Relaxed structures from a DFT study of Pb on Si's site at the antiphase boundary on (110) in SiC (F-43m)

They can include metastable forms and reference structures, such as a clean host or a free molecule. Learned potentials proposed many of the starting structures, and made any amorphous part.

A guest at one site (C176PbSi175), relaxed in r2SCAN:
352
Lattice="6.1609 -8.7129 0 6.1609 8.7129 0 0 0 34.0665" pbc="T T T"
Si 7.701 -6.331 0.636
Si 4.622 -6.33 0.662
C 6.163 -5.242 0.665
Si 1.54 -1.976 0.657
Si 4.623 -1.977 0.658
Si 7.701 -1.974 0.666
Si 10.78 -1.977 0.658
C 3.082 -0.888 0.659
C 6.161 -0.884 0.671
C 9.242 -0.884 0.671
Si 4.619 2.383 0.662
Si 7.701 2.383 0.663
C 3.079 3.471 0.665
C 6.161 3.47 0.667
C 9.242 3.47 0.667
C 6.16 7.825 0.659
C 1.54 1.298 2.148
Si 6.162 -8.505 2.196
Si 3.083 -4.152 2.21
Si 6.165 -4.154 2.214
Si 9.238 -4.154 2.214
C 4.628 -3.071 2.187
C 7.701 -3.061 2.201
Si 3.08 0.208 2.196
Si 6.161 0.21 2.215
Si 9.242 0.21 2.215
C 4.62 1.298 2.198
C 7.701 1.298 2.199
C 10.783 1.298 2.198
Si 6.159 4.561 2.21
C 4.614 5.642 2.187
C 7.701 5.645 2.189
Si 4.623 -6.326 3.735
Si 7.701 -6.342 3.686
Si 1.54 -1.975 3.715
Si 4.623 -1.975 3.708
Si 7.701 -1.969 3.735
Si 10.78 -1.975 3.708
C 3.096 -0.908 3.729
Si 4.619 2.387 3.735
Si 7.701 2.386 3.733
C 6.145 7.805 3.729
C 6.163 -5.24 3.779
C 6.161 -0.882 3.767
C 9.242 -0.882 3.767
C 3.079 3.473 3.78
C 6.161 3.474 3.769
C 9.242 3.474 3.769
C 1.541 1.133 5.031
C 4.604 -3.035 5.229
C 7.701 1.295 5.25
C 4.638 5.678 5.229
C 7.701 5.661 5.241
Si 6.148 -8.538 5.276
Si 3.076 -4.136 5.318
Si 6.136 -4.108 5.324
Si 9.267 -4.108 5.324
C 7.701 -3.057 5.255
Si 3.094 0.175 5.276
Si 6.159 0.215 5.323
Si 9.244 0.215 5.323
C 4.615 1.301 5.256
C 10.788 1.301 5.256
Si 6.166 4.577 5.318
Pb 7.701 -6.402 6.829
Si 4.579 -6.314 6.782
Si 1.54 -1.984 6.774
Si 4.617 -1.978 6.771
Si 7.701 -1.975 6.778
Si 10.786 -1.978 6.771
Si 4.662 2.399 6.782
Si 7.701 2.377 6.776
C 5.976 -5.086 6.932
C 3.077 -0.889 6.908
C 6.159 -0.885 6.908
C 9.244 -0.885 6.909
C 6.191 3.475 6.905
C 9.211 3.475 6.905
C 3.265 3.627 6.932
C 6.165 7.824 6.908
C 6.138 -4.509 8.43
C 3.1 -0.236 8.419
C 6.158 -0.2 8.399
C 9.243 -0.201 8.399
C 3.104 4.203 8.43
C 6.163 4.158 8.397
C 9.239 4.158 8.397
C 6.141 8.477 8.419
Si 4.605 -3.439 8.544
Si 7.701 -3.44 8.54
Si 4.619 0.896 8.529
Si 7.701 0.893 8.526
Si 10.782 0.896 8.529
Si 4.636 5.274 8.544
Si 7.701 5.251 8.528
Si 1.54 0.764 8.686
Si 6.153 -5.649 9.99
Si 3.09 -1.318 10.005
Si 6.158 -1.296 9.986
Si 9.243 -1.296 9.986
Si 3.088 3.064 9.99
Si 6.162 3.057 9.979
Si 9.24 3.057 9.979
Si 6.151 7.395 10.005
C 4.619 -2.38 10.078
C 7.701 -2.372 10.067
C 1.54 1.974 10.095
C 4.621 1.974 10.057
C 7.701 1.974 10.054
C 10.781 1.974 10.057
C 4.621 6.333 10.078
C 7.701 6.326 10.062
C 6.163 -4.561 11.544
C 3.078 -0.202 11.544
C 6.16 -0.2 11.538
C 9.242 -0.2 11.538
C 6.16 4.15 11.536
C 9.242 4.15 11.536
C 3.078 4.152 11.544
C 6.163 8.511 11.544
Si 4.622 -3.477 11.58
Si 7.701 -3.471 11.576
Si 1.54 0.886 11.607
Si 4.62 0.885 11.574
Si 7.701 0.886 11.57
Si 10.782 0.885 11.574
Si 4.619 5.236 11.58
Si 7.701 5.235 11.574
Si 6.161 -5.652 13.097
C 4.621 -2.385 13.11
C 7.701 -2.383 13.107
Si 3.08 -1.298 13.094
Si 6.16 -1.295 13.09
Si 9.241 -1.295 13.09
C 1.54 1.975 13.127
C 4.619 1.973 13.107
C 7.701 1.972 13.105
C 10.782 1.973 13.107
Si 3.08 3.061 13.097
Si 6.16 3.059 13.089
Si 9.241 3.059 13.089
C 4.62 6.328 13.11
C 7.701 6.327 13.106
Si 6.16 7.414 13.094
C 6.161 -4.56 14.636
Si 4.62 -3.472 14.643
Si 7.701 -3.471 14.642
C 3.08 -0.206 14.636
C 6.16 -0.205 14.633
C 9.241 -0.205 14.633
Si 4.62 0.884 14.641
Si 7.701 0.884 14.639
Si 10.782 0.884 14.641
C 3.08 4.153 14.636
C 6.16 4.151 14.632
C 9.241 4.151 14.632
Si 4.62 5.241 14.643
Si 7.701 5.239 14.64
C 6.161 8.507 14.636
Si 1.54 0.883 14.651
Si 6.161 -5.652 16.179
C 4.62 -2.384 16.177
C 7.701 -2.383 16.177
Si 3.08 -1.297 16.178
Si 6.16 -1.295 16.176
Si 9.241 -1.295 16.176
C 1.54 1.972 16.182
C 4.62 1.972 16.176
C 7.701 1.972 16.175
C 10.782 1.972 16.176
Si 3.08 3.061 16.179
Si 6.161 3.06 16.176
Si 9.241 3.06 16.176
C 4.62 6.329 16.177
C 7.701 6.328 16.176
Si 6.16 7.416 16.178
C 6.161 -4.562 17.72
Si 4.62 -3.473 17.713
Si 7.701 -3.472 17.713
C 3.08 -0.206 17.72
C 6.161 -0.205 17.718
C 9.241 -0.205 17.718
Si 1.54 0.883 17.716
Si 4.62 0.883 17.712
Si 7.701 0.884 17.711
Si 10.782 0.883 17.712
C 3.08 4.151 17.72
C 6.16 4.15 17.718
C 9.241 4.15 17.718
Si 4.62 5.24 17.713
Si 7.701 5.239 17.712
C 6.161 8.507 17.72
C 4.62 -2.385 19.245
C 7.701 -2.384 19.245
C 1.54 1.972 19.247
C 4.62 1.972 19.244
C 7.701 1.972 19.244
C 10.781 1.972 19.244
C 4.62 6.328 19.245
C 7.701 6.328 19.244
Si 6.161 -5.654 19.262
Si 3.08 -1.298 19.262
Si 6.161 -1.297 19.261
Si 9.241 -1.297 19.261
Si 3.08 3.059 19.262
Si 6.161 3.059 19.261
Si 9.241 3.059 19.261
Si 6.161 7.415 19.262
C 6.161 -4.561 20.812
Si 4.62 -3.474 20.777
Si 7.701 -3.474 20.777
C 3.08 -0.204 20.812
C 6.161 -0.204 20.812
C 9.241 -0.204 20.812
Si 1.54 0.882 20.778
Si 4.62 0.882 20.776
Si 7.701 0.882 20.776
Si 10.781 0.882 20.776
C 3.08 4.152 20.812
C 6.161 4.152 20.812
C 9.241 4.152 20.812
Si 4.62 5.239 20.777
Si 7.701 5.238 20.776
C 6.161 8.508 20.812
C 4.62 -2.382 22.288
C 7.701 -2.382 22.288
C 1.54 1.974 22.288
C 4.62 1.974 22.288
C 7.701 1.974 22.288
C 10.781 1.974 22.288
C 4.621 6.33 22.288
C 7.701 6.33 22.288
Si 6.161 -5.658 22.363
Si 3.08 -1.301 22.363
Si 6.161 -1.301 22.363
Si 9.241 -1.301 22.363
Si 3.08 3.055 22.363
Si 6.161 3.055 22.363
Si 9.241 3.055 22.363
Si 6.161 7.411 22.363
Si 4.621 -3.465 23.811
Si 7.701 -3.464 23.811
Si 1.54 0.892 23.811
Si 4.62 0.892 23.811
Si 7.701 0.892 23.811
Si 10.782 0.892 23.811
Si 4.621 5.248 23.811
Si 7.701 5.248 23.811
C 6.161 -4.558 23.941
C 3.08 -0.202 23.94
C 6.161 -0.202 23.941
C 9.241 -0.202 23.941
C 3.08 4.155 23.94
C 6.161 4.155 23.941
C 9.241 4.155 23.941
C 6.161 8.511 23.94
C 6.161 -5.246 25.425
C 3.081 -0.89 25.425
C 6.161 -0.89 25.426
C 9.241 -0.89 25.426
C 3.08 3.467 25.425
C 6.161 3.466 25.425
C 9.241 3.466 25.425
C 6.161 7.823 25.425
Si 4.621 -6.339 25.556
Si 7.701 -6.339 25.555
Si 1.54 -1.983 25.555
Si 4.621 -1.983 25.556
Si 7.701 -1.983 25.556
Si 10.782 -1.983 25.556
Si 4.621 2.373 25.556
Si 7.701 2.373 25.556
Si 6.161 -8.503 27.003
Si 3.081 -4.147 27.004
Si 6.161 -4.146 27.004
Si 9.241 -4.146 27.004
Si 3.08 0.21 27.003
Si 6.161 0.21 27.005
Si 9.242 0.21 27.005
Si 6.161 4.566 27.004
C 4.621 -3.065 27.078
C 7.701 -3.065 27.079
C 1.54 1.291 27.076
C 4.621 1.291 27.078
C 7.701 1.291 27.079
C 10.782 1.291 27.078
C 4.621 5.648 27.078
C 7.701 5.647 27.078
Si 4.621 -6.33 28.591
Si 7.701 -6.33 28.587
C 6.161 -5.243 28.554
Si 1.54 -1.974 28.59
Si 4.621 -1.974 28.59
Si 7.701 -1.973 28.591
Si 10.782 -1.974 28.59
C 3.081 -0.887 28.552
C 6.161 -0.887 28.555
C 9.242 -0.887 28.555
Si 4.621 2.383 28.591
Si 7.701 2.383 28.591
C 3.081 3.47 28.553
C 6.161 3.469 28.554
C 9.242 3.469 28.554
C 6.161 7.825 28.552
Si 6.161 -8.507 30.103
Si 3.081 -4.151 30.106
Si 6.161 -4.15 30.105
Si 9.242 -4.15 30.105
C 4.621 -3.063 30.121
C 7.701 -3.062 30.123
Si 3.08 0.206 30.103
Si 6.161 0.206 30.107
Si 9.242 0.206 30.107
C 1.54 1.294 30.115
C 4.621 1.294 30.122
C 7.701 1.294 30.123
C 10.782 1.294 30.122
Si 6.161 4.562 30.106
C 4.621 5.65 30.121
C 7.701 5.649 30.12
Si 7.701 -6.331 31.646
C 6.162 -5.241 31.647
C 3.081 -0.887 31.643
C 6.161 -0.885 31.649
C 9.242 -0.885 31.649
C 3.08 3.472 31.647
C 6.161 3.471 31.648
C 9.242 3.471 31.648
C 6.161 7.826 31.643
Si 4.621 -6.331 31.655
Si 1.54 -1.975 31.653
Si 4.621 -1.975 31.653
Si 7.701 -1.974 31.657
Si 10.782 -1.975 31.653
Si 4.62 2.382 31.655
Si 7.701 2.382 31.656
Si 6.161 -8.509 33.184
Si 3.081 -4.152 33.191
Si 6.161 -4.15 33.191
Si 9.242 -4.15 33.191
C 4.621 -3.063 33.188
C 7.701 -3.061 33.193
Si 3.08 0.204 33.184
Si 6.161 0.205 33.193
Si 9.242 0.205 33.193
C 1.54 1.292 33.173
C 4.62 1.293 33.191
C 7.701 1.293 33.193
C 10.783 1.293 33.191
Si 6.161 4.561 33.191
C 4.621 5.65 33.188
C 7.701 5.649 33.188

A guest at one site (C176PbSi175), relaxed in r2SCAN:
352
Lattice="6.1609 -8.7129 0 6.1609 8.7129 0 0 0 34.0665" pbc="T T T"
Si 1.539 -1.968 0.642
Si 10.781 -1.968 0.642
C 6.16 7.835 0.614
Si 4.622 -6.328 0.652
Si 7.699 -6.328 0.652
C 6.16 -5.236 0.665
Si 4.62 -1.967 0.66
Si 7.7 -1.967 0.66
C 3.079 -0.878 0.666
C 6.16 -0.877 0.669
C 9.241 -0.878 0.666
Si 4.619 2.385 0.658
Si 7.702 2.385 0.658
C 3.075 3.469 0.657
C 6.16 3.471 0.661
C 9.245 3.469 0.657
Si 6.16 -8.506 2.147
Si 3.078 -4.143 2.19
Si 6.16 -4.143 2.209
Si 9.242 -4.143 2.19
C 4.62 -3.056 2.194
C 7.7 -3.056 2.194
Si 3.08 0.214 2.212
Si 6.16 0.213 2.216
Si 9.24 0.214 2.212
C 1.539 1.303 2.194
C 4.621 1.303 2.199
C 7.7 1.303 2.199
C 10.781 1.303 2.194
Si 6.16 4.566 2.199
C 4.608 5.639 2.161
C 7.712 5.639 2.161
C 6.16 7.702 3.543
Si 4.588 -6.283 3.709
Si 7.733 -6.284 3.709
Si 1.555 -1.999 3.689
Si 4.62 -1.969 3.732
Si 7.701 -1.969 3.732
Si 10.766 -1.999 3.689
Si 4.628 2.399 3.731
Si 7.693 2.399 3.731
C 6.16 -5.235 3.767
C 3.079 -0.879 3.768
C 6.16 -0.882 3.771
C 9.242 -0.879 3.768
C 3.103 3.511 3.75
C 6.16 3.49 3.765
C 9.218 3.511 3.75
C 1.742 1.443 5.244
C 10.579 1.443 5.244
Si 3.072 -4.13 5.329
Si 6.16 -4.142 5.324
Si 9.249 -4.13 5.329
C 4.619 -3.058 5.252
C 7.702 -3.058 5.252
Si 3.131 0.232 5.321
Si 6.16 0.217 5.326
Si 9.19 0.232 5.321
C 4.652 1.308 5.25
C 7.669 1.308 5.25
Si 6.16 4.579 5.326
C 4.629 5.672 5.252
C 7.691 5.672 5.252
Pb 6.16 -8.547 5.372
Si 4.586 -6.303 6.8
Si 7.735 -6.303 6.8
Si 1.587 -2.034 6.83
Si 4.619 -1.982 6.782
Si 7.701 -1.982 6.782
Si 10.734 -2.034 6.83
Si 4.627 2.382 6.785
Si 7.694 2.382 6.784
C 6.16 -5.245 6.907
C 3.08 -0.876 6.907
C 6.16 -0.889 6.913
C 9.241 -0.876 6.907
C 3.095 3.494 6.94
C 6.16 3.478 6.915
C 9.226 3.494 6.94
C 6.16 7.617 7.183
C 6.16 -4.558 8.402
C 3.081 -0.202 8.403
C 6.161 -0.202 8.401
C 9.24 -0.202 8.403
C 3.071 4.142 8.438
C 9.249 4.142 8.438
C 6.16 4.164 8.403
Si 4.618 -3.465 8.539
Si 7.703 -3.465 8.539
Si 1.537 0.886 8.544
Si 4.621 0.893 8.532
Si 7.7 0.893 8.532
Si 10.784 0.886 8.544
C 6.16 8.488 8.496
Si 4.596 5.226 8.564
Si 7.725 5.226 8.564
Si 6.161 -5.662 9.988
Si 3.08 -1.303 9.988
Si 6.161 -1.301 9.985
Si 9.241 -1.303 9.988
Si 3.074 3.043 9.998
Si 9.247 3.043 9.998
Si 6.161 3.055 9.986
Si 6.161 7.406 10.049
C 4.622 -2.383 10.061
C 7.699 -2.383 10.061
C 1.535 1.964 10.069
C 4.621 1.97 10.06
C 7.7 1.97 10.06
C 10.786 1.964 10.07
C 4.62 6.328 10.075
C 7.701 6.328 10.075
C 6.161 -4.564 11.538
C 3.081 -0.207 11.54
C 6.161 -0.207 11.538
C 9.241 -0.207 11.54
C 3.078 4.147 11.544
C 6.161 4.148 11.541
C 9.243 4.147 11.544
Si 4.621 -3.477 11.575
Si 7.7 -3.477 11.575
Si 1.538 0.877 11.585
Si 4.621 0.879 11.574
Si 7.7 0.88 11.574
Si 10.783 0.877 11.585
Si 4.619 5.233 11.583
Si 7.703 5.233 11.583
C 6.161 8.504 11.579
Si 6.161 -5.656 13.092
C 4.621 -2.388 13.107
C 7.701 -2.388 13.107
Si 3.081 -1.301 13.092
Si 6.161 -1.3 13.09
Si 9.241 -1.301 13.092
C 1.54 1.97 13.112
C 4.62 1.968 13.107
C 7.701 1.969 13.107
C 10.781 1.97 13.112
Si 3.08 3.056 13.095
Si 6.161 3.055 13.092
Si 9.242 3.056 13.095
C 4.62 6.323 13.115
C 7.702 6.323 13.115
Si 6.161 7.41 13.113
C 6.161 -4.564 14.634
Si 4.621 -3.476 14.641
Si 7.701 -3.476 14.641
C 3.08 -0.208 14.634
C 6.161 -0.209 14.633
C 9.242 -0.208 14.634
Si 1.54 0.881 14.645
Si 4.621 0.88 14.64
Si 7.701 0.881 14.64
Si 10.782 0.881 14.645
C 3.08 4.147 14.637
C 6.161 4.147 14.635
C 9.242 4.147 14.637
Si 4.62 5.236 14.645
Si 7.702 5.235 14.645
C 6.161 8.504 14.647
Si 6.161 -5.655 16.177
C 4.621 -2.387 16.176
C 7.701 -2.387 16.176
Si 3.081 -1.299 16.177
Si 6.161 -1.298 16.176
Si 9.242 -1.299 16.177
C 1.54 1.97 16.179
C 4.621 1.969 16.176
C 7.702 1.969 16.176
C 10.782 1.97 16.179
Si 3.08 3.057 16.178
Si 6.161 3.057 16.177
Si 9.242 3.057 16.178
C 4.621 6.325 16.179
C 7.701 6.325 16.179
Si 6.161 7.414 16.184
C 6.161 -4.564 17.719
Si 4.621 -3.475 17.712
Si 7.702 -3.475 17.712
C 3.081 -0.208 17.719
C 6.161 -0.208 17.718
C 9.242 -0.208 17.719
Si 1.54 0.881 17.714
Si 4.621 0.881 17.712
Si 7.701 0.881 17.712
Si 10.782 0.881 17.714
C 3.081 4.149 17.719
C 6.161 4.148 17.719
C 9.242 4.149 17.719
Si 4.621 5.237 17.714
Si 7.702 5.237 17.714
C 6.161 8.505 17.723
C 4.621 -2.386 19.244
C 7.702 -2.386 19.244
C 1.541 1.971 19.245
C 4.621 1.97 19.244
C 7.702 1.97 19.244
C 10.782 1.971 19.245
C 4.621 6.327 19.245
C 7.701 6.326 19.245
Si 6.161 -5.655 19.261
Si 3.081 -1.299 19.261
Si 6.161 -1.299 19.26
Si 9.242 -1.299 19.261
Si 3.081 3.057 19.261
Si 6.161 3.057 19.261
Si 9.242 3.057 19.261
Si 6.161 7.414 19.263
C 6.161 -4.561 20.811
Si 4.621 -3.475 20.775
Si 7.702 -3.475 20.775
C 3.081 -0.205 20.811
C 6.161 -0.205 20.811
C 9.242 -0.205 20.811
Si 1.54 0.881 20.776
Si 4.621 0.881 20.775
Si 7.702 0.881 20.775
Si 10.782 0.881 20.776
C 3.081 4.151 20.811
C 6.161 4.151 20.811
C 9.242 4.151 20.811
Si 4.621 5.238 20.776
Si 7.701 5.237 20.776
C 6.161 8.508 20.812
C 4.621 -2.383 22.286
C 7.701 -2.383 22.286
C 1.54 1.974 22.286
C 4.621 1.974 22.286
C 7.701 1.974 22.286
C 10.782 1.974 22.286
C 4.621 6.33 22.286
C 7.701 6.33 22.286
Si 6.161 -5.658 22.361
Si 3.081 -1.302 22.361
Si 6.161 -1.302 22.361
Si 9.242 -1.302 22.361
Si 3.081 3.055 22.361
Si 6.161 3.055 22.361
Si 9.242 3.055 22.361
Si 6.161 7.411 22.361
Si 4.621 -3.464 23.809
Si 7.701 -3.464 23.809
Si 1.54 0.892 23.808
Si 4.621 0.892 23.809
Si 7.701 0.892 23.809
Si 10.782 0.892 23.808
Si 4.621 5.248 23.809
Si 7.701 5.248 23.809
C 6.161 -4.557 23.939
C 3.081 -0.201 23.939
C 6.161 -0.201 23.939
C 9.242 -0.201 23.939
C 3.081 4.155 23.938
C 6.161 4.155 23.938
C 9.242 4.155 23.938
C 6.161 8.512 23.937
C 6.161 -5.245 25.423
C 3.08 -0.889 25.423
C 6.161 -0.889 25.423
C 9.241 -0.889 25.423
C 3.08 3.468 25.423
C 6.161 3.467 25.423
C 9.241 3.468 25.423
C 6.161 7.824 25.421
Si 4.621 -6.338 25.552
Si 7.701 -6.338 25.552
Si 1.54 -1.982 25.552
Si 4.621 -1.982 25.553
Si 7.701 -1.982 25.553
Si 10.782 -1.982 25.552
Si 4.621 2.374 25.553
Si 7.701 2.374 25.553
Si 6.161 -8.501 26.997
Si 3.08 -4.145 27
Si 6.161 -4.144 27.001
Si 9.241 -4.145 27
Si 3.08 0.212 27.001
Si 6.161 0.211 27.002
Si 9.241 0.212 27.001
Si 6.161 4.567 27
C 4.62 -3.064 27.076
C 7.701 -3.064 27.076
C 1.54 1.293 27.074
C 4.62 1.292 27.076
C 7.701 1.292 27.076
C 10.782 1.293 27.074
C 4.621 5.648 27.074
C 7.701 5.648 27.074
C 3.08 3.471 28.55
C 9.241 3.471 28.55
C 6.161 7.828 28.544
Si 4.62 -6.327 28.585
Si 7.701 -6.327 28.585
C 6.161 -5.241 28.551
Si 1.54 -1.972 28.584
Si 4.62 -1.971 28.588
Si 7.701 -1.971 28.588
Si 10.781 -1.972 28.584
C 3.08 -0.885 28.551
C 6.161 -0.885 28.552
C 9.241 -0.885 28.551
Si 4.62 2.385 28.587
Si 7.701 2.385 28.587
C 6.161 3.471 28.55
Si 6.161 -8.504 30.092
Si 3.08 -4.148 30.1
Si 6.161 -4.147 30.102
Si 9.241 -4.148 30.1
C 4.62 -3.06 30.119
C 7.701 -3.06 30.119
Si 3.08 0.209 30.102
Si 6.161 0.209 30.103
Si 9.241 0.209 30.102
C 1.54 1.297 30.116
C 4.62 1.296 30.119
C 7.701 1.296 30.119
C 10.782 1.297 30.116
Si 6.161 4.564 30.1
C 4.62 5.651 30.114
C 7.701 5.651 30.114
Si 4.62 -6.326 31.648
Si 7.701 -6.326 31.648
C 6.16 -5.237 31.645
Si 1.54 -1.972 31.644
Si 10.781 -1.972 31.644
C 3.079 -0.882 31.644
C 6.16 -0.882 31.647
C 9.241 -0.882 31.644
C 3.08 3.474 31.641
C 6.16 3.473 31.643
C 9.241 3.474 31.641
C 6.16 7.829 31.625
Si 4.62 -1.971 31.653
Si 7.701 -1.971 31.653
Si 4.62 2.385 31.651
Si 7.701 2.385 31.651
Si 6.16 -8.504 33.158
Si 3.081 -4.149 33.184
Si 6.16 -4.146 33.189
Si 9.24 -4.149 33.184
C 4.62 -3.058 33.19
C 7.701 -3.058 33.19
Si 3.079 0.21 33.187
Si 6.16 0.209 33.19
Si 9.241 0.21 33.186
C 1.538 1.297 33.181
C 4.62 1.297 33.188
C 7.701 1.297 33.188
C 10.782 1.297 33.181
Si 6.16 4.564 33.184
C 4.619 5.651 33.179
C 7.702 5.651 33.179
